Relaxed crystal structures

BaSrYNbO6 (F-43m), relaxed in r2SCAN:
{"group": "F-43m", "cell": {"a": 8.404}, "sites": [["Ba", "4a", 0, 0, 0], ["Sr", "4b", 0.5, 0.5, 0.5], ["Y", "4c", 0.25, 0.25, 0.25], ["Nb", "4d", 0.75, 0.75, 0.75], ["O", "24g", 0.5136, 0.25, 0.25]]}

BaLaYHfO6 (P21), relaxed in r2SCAN:
{"group": "P2_1", "cell": {"a": 5.89, "b": 5.979, "c": 8.486, "beta": 89.83}, "sites": [["Ba", "2a", 0.758, 0.975, 0.5001], ["La", "2a", 0.7475, 0.0439, 0.0003], ["Y", "2a", 0.2499, 0.0001, 0.751], ["Hf", "2a", 0.7549, 0.4976, 0.7564], ["O", "2a", 0.8501, 0.4589, 0.9952], ["O", "2a", 0.6945, 0.5079, 0.5148], ["O", "2a", 0.4692, 0.2964, 0.8144], ["O", "2a", 0.0464, 0.6827, 0.7335], ["O", "2a", 0.4479, 0.2766, 0.1866], ["O", "2a", 0.065, 0.699, 0.269]]}

La4Y2O9 (C2/m), relaxed in r2SCAN:
{"group": "C2/m", "cell": {"a": 14.767, "b": 3.645, "c": 9.064, "beta": 101.72}, "sites": [["La", "4i", 0.6335, 0, 0.49], ["La", "4i", 0.6878, 0, 0.135], ["Y", "4i", 0.9699, 0, 0.1822], ["O", "4i", 0.1208, 0, 0.2761], ["O", "4i", 0.829, 0, 0.0399], ["O", "4i", 0.7882, 0, 0.3821], ["O", "4i", 0.4681, 0, 0.3288], ["O", "2b", 0, 0.5, 0]]}

La4Y2O9 (C2/m), relaxed in r2SCANh:
{"group": "C2/m", "cell": {"a": 14.742, "b": 3.641, "c": 9.051, "beta": 101.74}, "sites": [["La", "4i", 0.6335, 0, 0.49], ["La", "4i", 0.6878, 0, 0.135], ["Y", "4i", 0.9699, 0, 0.1822], ["O", "4i", 0.1208, 0, 0.2761], ["O", "4i", 0.829, 0, 0.0399], ["O", "4i", 0.7882, 0, 0.3821], ["O", "4i", 0.4682, 0, 0.3288], ["O", "2b", 0, 0.5, 0]]}

BaLaYHfO6 (P21), relaxed in r2SCANh:
{"group": "P2_1", "cell": {"a": 5.881, "b": 5.97, "c": 8.473, "beta": 89.84}, "sites": [["Ba", "2a", 0.7581, 0.975, 0.5001], ["La", "2a", 0.7475, 0.0438, 0.0003], ["Y", "2a", 0.25, -0.0002, 0.751], ["Hf", "2a", 0.7548, 0.4973, 0.7565], ["O", "2a", 0.8498, 0.4588, 0.9953], ["O", "2a", 0.6946, 0.5078, 0.5149], ["O", "2a", 0.4695, 0.2958, 0.8144], ["O", "2a", 0.0465, 0.6824, 0.7337], ["O", "2a", 0.4481, 0.2761, 0.1865], ["O", "2a", 0.0649, 0.6988, 0.2688]]}

BaLa3Y2ScHfO12 (P1), relaxed in r2SCAN:
{"group": "P1", "cell": {"a": 5.842, "b": 5.986, "c": 8.366, "alpha": 90.33, "beta": 89.78, "gamma": 90.04}, "sites": [["Ba", "1a", 0.7538, 0.9731, 0.4947], ["La", "1a", 0.2331, 0.4457, 0.4929], ["La", "1a", 0.7381, 0.0496, 0.008], ["La", "1a", 0.2588, 0.5444, 0.0084], ["Y", "1a", 0.2465, -0.0048, 0.7502], ["Y", "1a", 0.7483, 0.5064, 0.25], ["Hf", "1a", 0.7504, 0.5013, 0.7526], ["Sc", "1a", 0.2427, 0.9978, 0.2452], ["O", "1a", 0.8538, 0.4695, 0.9907], ["O", "1a", 0.1317, 0.945, 0.0039], ["O", "1a", 0.6383, 0.5113, 0.5127], ["O", "1a", 0.3125, 0.051, 0.4894], ["O", "1a", 0.4699, 0.2967, 0.8139], ["O", "1a", 0.5372, 0.8043, 0.1846], ["O", "1a", 0.045, 0.6807, 0.6955], ["O", "1a", 0.9573, 0.1984, 0.2752], ["O", "1a", 0.4458, 0.2887, 0.1879], ["O", "1a", 0.5552, 0.783, 0.815], ["O", "1a", 0.0762, 0.6866, 0.296], ["O", "1a", 0.9502, 0.221, 0.71]]}

SrLaYHfO6 (P21), relaxed in r2SCAN:
{"group": "P2_1", "cell": {"a": 5.814, "b": 5.958, "c": 8.352, "beta": 89.9}, "sites": [["Sr", "2a", 0.7596, 0.96, 0.4992], ["La", "2a", 0.7402, 0.0485, 0.0008], ["Y", "2a", 0.2487, 0.0014, 0.7455], ["Hf", "2a", 0.7539, 0.5002, 0.7486], ["O", "2a", 0.8572, 0.4611, 0.9932], ["O", "2a", 0.6593, 0.5368, 0.5131], ["O", "2a", 0.4653, 0.3025, 0.8136], ["O", "2a", 0.0483, 0.6843, 0.7135], ["O", "2a", 0.445, 0.2835, 0.1838], ["O", "2a", 0.0684, 0.7029, 0.2915]]}

SrLa3Y3HfO12 (P1), relaxed in r2SCAN:
{"group": "P1", "cell": {"a": 5.852, "b": 6.041, "c": 8.427, "alpha": 89.63, "beta": 90.07, "gamma": 89.95}, "sites": [["Sr", "1a", 0.7558, 0.961, 0.5094], ["La", "1a", 0.24, 0.4503, 0.5102], ["La", "1a", 0.7366, 0.0498, 0.0106], ["La", "1a", 0.2674, 0.549, 0.0059], ["Y", "1a", 0.2477, 0, 0.753], ["Y", "1a", 0.7515, 0.4981, 0.2558], ["Hf", "1a", 0.7537, 0.5031, 0.7541], ["Y", "1a", 0.2444, -0.0046, 0.2545], ["O", "1a", 0.8634, 0.4585, 0.9898], ["O", "1a", 0.1236, 0.9439, 0.0001], ["O", "1a", 0.6379, 0.5402, 0.516], ["O", "1a", 0.3487, 0.0612, 0.5036], ["O", "1a", 0.4666, 0.3073, 0.811], ["O", "1a", 0.5485, 0.7928, 0.1766], ["O", "1a", 0.0433, 0.6898, 0.6967], ["O", "1a", 0.9223, 0.1752, 0.2913], ["O", "1a", 0.4471, 0.2965, 0.1782], ["O", "1a", 0.5583, 0.7861, 0.8145], ["O", "1a", 0.0814, 0.6637, 0.3064], ["O", "1a", 0.9487, 0.2249, 0.6958]]}

RaLa2Y2Sc2HfO12 (P1), relaxed in r2SCAN:
{"group": "P1", "cell": {"a": 5.73, "b": 5.897, "c": 8.278, "alpha": 90.38, "beta": 89.67, "gamma": 90.4}, "sites": [["Ra", "1a", 0.7493, 0.9825, 0.4863], ["La", "1a", 0.2351, 0.4534, 0.4797], ["Y", "1a", 0.7425, 0.069, 0.0052], ["La", "1a", 0.2536, 0.5403, 0.011], ["Y", "1a", 0.2416, -0.0049, 0.7547], ["Sc", "1a", 0.7502, 0.5102, 0.2392], ["Hf", "1a", 0.7471, 0.5048, 0.755], ["Sc", "1a", 0.2408, 1.0006, 0.2372], ["O", "1a", 0.8361, 0.4671, 0.9981], ["O", "1a", 0.111, 0.9438, 0.0053], ["O", "1a", 0.6534, 0.5027, 0.5046], ["O", "1a", 0.2813, 0.051, 0.4879], ["O", "1a", 0.459, 0.3006, 0.8167], ["O", "1a", 0.5442, 0.8004, 0.1826], ["O", "1a", 0.0616, 0.6609, 0.7008], ["O", "1a", 0.9624, 0.2235, 0.2588], ["O", "1a", 0.4646, 0.2874, 0.1917], ["O", "1a", 0.5664, 0.7969, 0.8234], ["O", "1a", 0.0597, 0.6884, 0.2884], ["O", "1a", 0.9241, 0.2014, 0.7415]]}

BaLa3Y2ScHfO12 (P21), relaxed in r2SCAN:
{"group": "P2_1", "cell": {"a": 5.837, "b": 5.971, "c": 16.78, "beta": 89.8}, "sites": [["Ba", "2a", 0.7576, 0.9734, 0.5], ["La", "2a", 0.7437, 0.0423, 0.753], ["La", "2a", 0.2594, 0.5489, 0.7528], ["La", "2a", 0.7657, 0.9509, 0.0001], ["Y", "2a", 0.2476, 0.0009, 0.6283], ["Y", "2a", 0.7455, 0.4976, 0.8781], ["Hf", "2a", 0.7569, 0.497, 0.6294], ["Sc", "2a", 0.2529, 0.9999, 0.8763], ["O", "2a", 0.696, 0.5082, 0.5073], ["O", "2a", 0.468, 0.298, 0.6591], ["O", "2a", 0.0473, 0.6836, 0.6173], ["O", "2a", 0.5526, 0.777, 0.6593], ["O", "2a", 0.9339, 0.1989, 0.6162], ["O", "2a", 0.8566, 0.4571, 0.7512], ["O", "2a", 0.1405, 0.9544, 0.7578], ["O", "2a", 0.5431, 0.8068, 0.8464], ["O", "2a", 0.4368, 0.2953, 0.8461], ["O", "2a", 0.9555, 0.1893, 0.9055], ["O", "2a", 0.059, 0.704, 0.9074], ["O", "2a", 0.631, 0.5473, 0.0047]]}

BaLa3Y2ScHfO12 (P-1), relaxed in r2SCAN:
{"group": "P-1", "cell": {"a": 11.731, "b": 5.98, "c": 8.347, "alpha": 90, "beta": 89.78, "gamma": 90.03}, "sites": [["Ba", "2i", 0.9992, 0.0271, 0.2444], ["La", "2i", 0.4894, 0.0551, 0.2451], ["La", "2i", 0.2494, 0.5411, 0.242], ["La", "2i", 0.7597, 0.5376, 0.2417], ["Y", "2i", 0.2545, 0.003, -0.0029], ["Y", "1g", 0, 0.5, 0.5], ["Y", "1h", 0.5, 0.5, 0.5], ["Sc", "1c", 0, 0.5, 0], ["Sc", "1e", 0.5, 0.5, 0], ["Hf", "2i", 0.2557, 0.0033, 0.5007], ["O", "2i", 0.0517, 0.4889, 0.2432], ["O", "2i", 0.5604, 0.4566, 0.2423], ["O", "2i", 0.2191, 0.9533, 0.2602], ["O", "2i", 0.6892, 0.9516, 0.2617], ["O", "2i", 0.3553, 0.313, 0.0621], ["O", "2i", 0.851, 0.3011, 0.0476], ["O", "2i", 0.349, 0.2922, 0.4296], ["O", "2i", 0.841, 0.284, 0.4476], ["O", "2i", 0.4034, 0.8172, 0.4521], ["O", "2i", 0.8781, 0.7834, 0.4502], ["O", "2i", 0.4112, 0.8007, 0.053], ["O", "2i", 0.8876, 0.7661, 0.0517]]}
